Relaxed structures: GaP0.3125Sb0.6875/In0.0625Al0.9375P on In0.081Ga0.919As(110)

Each layer is strained to the substrate's lattice, and an alloy is one quasirandom cell.

Bulk GaP0.3125Sb0.6875, strained in its (110) plane (16 Ga, 5 P and 11 Sb atoms), relaxed in r2SCAN+rVV10:
32
Lattice="8.0412 0 0 0 11.372 0 0 0 8.5425" pbc="T T T"
Ga 4.043 0.058 1.07
P 6.035 4.233 1.103
P 2.009 4.269 1.132
Ga 8.025 5.498 1.09
Sb 1.999 9.914 1.116
Sb 6.046 9.908 1.127
Ga 4.045 5.568 1.206
Ga 8.017 0.158 1.252
Ga 1.883 2.893 3.062
Sb 4.031 1.503 3.181
P 8.013 1.548 3.165
Ga 6.137 2.985 3.188
P 4.056 6.935 3.181
Sb 8.032 6.981 3.197
Ga 2.18 8.349 3.197
Ga 5.884 8.385 3.19
Ga 0.006 0.199 5.131
Ga 4.148 5.651 5.183
Ga 4.009 0.113 5.349
Sb 2.007 4.209 5.322
P 6.022 4.228 5.29
Ga 7.896 5.586 5.341
Sb 2.001 9.921 5.272
Sb 6.037 9.943 5.277
Sb 4.042 1.515 7.509
Sb 8.023 1.472 7.489
Ga 6.032 3.113 7.471
Sb 4.049 6.976 7.479
Sb 8.018 6.965 7.501
Ga 1.993 8.528 7.462
Ga 6.054 8.577 7.481
Ga 2.011 3.027 7.664

Bulk In0.0625Al0.9375P, strained in its (110) plane (In0.0625Al0.9375P), relaxed in r2SCAN+rVV10:
{"group": "Pmm2", "cell": {"a": 7.616, "b": 8.041, "c": 11.372}, "sites": [["Al", "1a", 0, 0, 0.4987], ["Al", "1b", 0, 0.5, 0.4984], ["Al", "1b", 0, 0.5, 0.9982], ["Al", "1c", 0.5, 0, 0.4988], ["Al", "1c", 0.5, 0, 0.9999], ["Al", "1d", 0.5, 0.5, 0.4978], ["Al", "1d", 0.5, 0.5, 0.9987], ["Al", "4i", 0.2515, 0.2515, 0.2505], ["Al", "4i", 0.2525, 0.252, 0.7464], ["In", "1a", 0, 0, 0.9962], ["P", "2e", 0.2501, 0, 0.6266], ["P", "2e", 0.2613, 0, 0.1342], ["P", "2f", 0.2499, 0.5, 0.1267], ["P", "2f", 0.2518, 0.5, 0.6245], ["P", "2g", 0, 0.2502, 0.3769], ["P", "2g", 0, 0.263, 0.8688], ["P", "2h", 0.5, 0.2496, 0.8769], ["P", "2h", 0.5, 0.2512, 0.3784]]}

A superlattice of the two layers (30 Al, 32 Ga, 2 In, 42 P and 22 Sb atoms), relaxed in r2SCAN:
128
Lattice="8.0412 0 0 0 11.372 0 0 0 32.317" pbc="T T T"
Ga 4.026 0.143 0.896
Ga 8.036 5.582 0.914
P 2.008 4.276 1.027
Sb 6.039 9.953 1.027
P 6.036 4.266 1.086
Ga 4.03 5.644 1.098
Sb 2 9.953 1.093
Ga 8.026 0.229 1.18
Ga 1.885 2.954 3.006
Sb 4.04 1.547 3.068
P 8.011 1.6 3.114
P 4.06 6.991 3.106
Sb 8.026 7.032 3.077
Ga 5.88 8.47 3.129
Ga 6.141 3.057 3.179
Ga 2.181 8.407 3.179
Ga 0.008 0.248 5.073
Ga 4.153 5.717 5.114
Ga 7.904 5.656 5.249
Sb 6.038 9.993 5.24
Ga 4.01 0.17 5.256
Sb 2.015 4.272 5.263
P 6.026 4.297 5.258
Sb 2.002 9.971 5.254
Sb 8.025 1.535 7.412
Sb 4.044 1.561 7.438
Ga 6.03 3.169 7.427
Sb 4.053 7.037 7.414
Sb 8.022 7.025 7.434
Ga 1.998 8.589 7.45
Ga 6.057 8.637 7.454
Ga 2.016 3.084 7.605
Ga 4.047 0.122 9.565
P 2.013 4.328 9.616
P 6.036 4.295 9.592
Ga 8.029 5.558 9.576
Sb 2.003 9.974 9.646
Ga 8.018 0.217 9.698
Ga 4.047 5.628 9.676
Sb 6.047 9.963 9.652
P 8.015 1.607 11.599
Ga 1.881 2.962 11.554
P 4.058 7 11.644
Sb 4.033 1.57 11.685
Ga 6.145 3.05 11.675
Sb 8.036 7.02 11.71
Ga 2.177 8.402 11.732
Ga 5.894 8.439 11.73
Ga 0.007 0.22 13.515
Ga 4.152 5.724 13.631
Ga 4.012 0.165 13.848
Sb 2.017 4.276 13.825
P 6.025 4.303 13.776
Sb 2.004 9.964 13.818
Sb 6.038 9.981 13.836
Ga 7.904 5.677 13.902
Sb 8.019 1.521 15.796
Ga 6.005 3.131 15.906
Sb 4.049 7.032 15.916
Sb 4.056 1.447 16.085
Ga 2.036 3.017 16.125
Sb 8.01 7.081 16.084
Ga 2.025 8.625 16.074
Ga 6.009 8.685 16.127
P 6.03 4.24 18.058
P 2.009 4.258 18.143
Al 4.028 5.569 18.142
P 2.102 9.849 18.094
In 8.032 11.281 18.059
Al 8.03 5.559 18.216
P 5.933 9.856 18.154
Al 4.025 11.247 18.206
P 4.015 1.393 20.034
Al 2.018 2.777 20.013
Al 6.018 2.772 19.963
P 0 7.078 20.041
P 4.018 7.055 20.011
Al 2.021 8.427 19.997
Al 6.018 8.414 20.024
P 0 1.469 20.065
P 2.017 4.247 21.899
P 6.019 4.242 21.866
Al 4.018 5.603 21.898
Al 8.039 5.611 21.917
P 2.006 9.916 21.884
P 6.031 9.917 21.896
Al 4.019 11.298 21.918
Al 8.039 11.314 21.893
P 8.039 1.468 23.723
P 4.019 1.392 23.806
Al 2.02 2.795 23.792
Al 6.017 2.796 23.778
P 4.019 7.041 23.794
P 8.038 7.068 23.805
Al 2.023 8.429 23.77
Al 6.014 8.429 23.775
P 2.008 4.227 25.713
P 6.03 4.225 25.71
Al 4.019 5.61 25.72
Al 8.039 5.614 25.702
P 2.112 9.83 25.686
P 5.925 9.831 25.686
Al 4.019 11.298 25.696
In 8.038 11.283 25.736
P 4.019 1.381 27.593
Al 2.024 2.785 27.629
Al 6.014 2.787 27.637
P 4.02 7.049 27.642
P 8.039 7.083 27.585
Al 2.026 8.442 27.606
Al 6.012 8.442 27.601
P 8.039 1.466 27.757
Al -0.001 5.591 29.448
P 6.026 4.248 29.528
P 2.013 4.25 29.504
Al 4.018 5.595 29.536
P 2.008 9.925 29.491
P 6.031 9.925 29.481
Al 4.02 11.312 29.501
Al 8.04 11.321 29.601
P 4.018 1.507 31.316
P 0.002 7.014 31.325
Al 1.997 8.37 31.307
Al 6.042 8.35 31.278
Al 2.009 2.841 31.426
P 4.017 7.03 31.437
P 0.002 1.481 31.476
Al 6.031 2.835 31.461
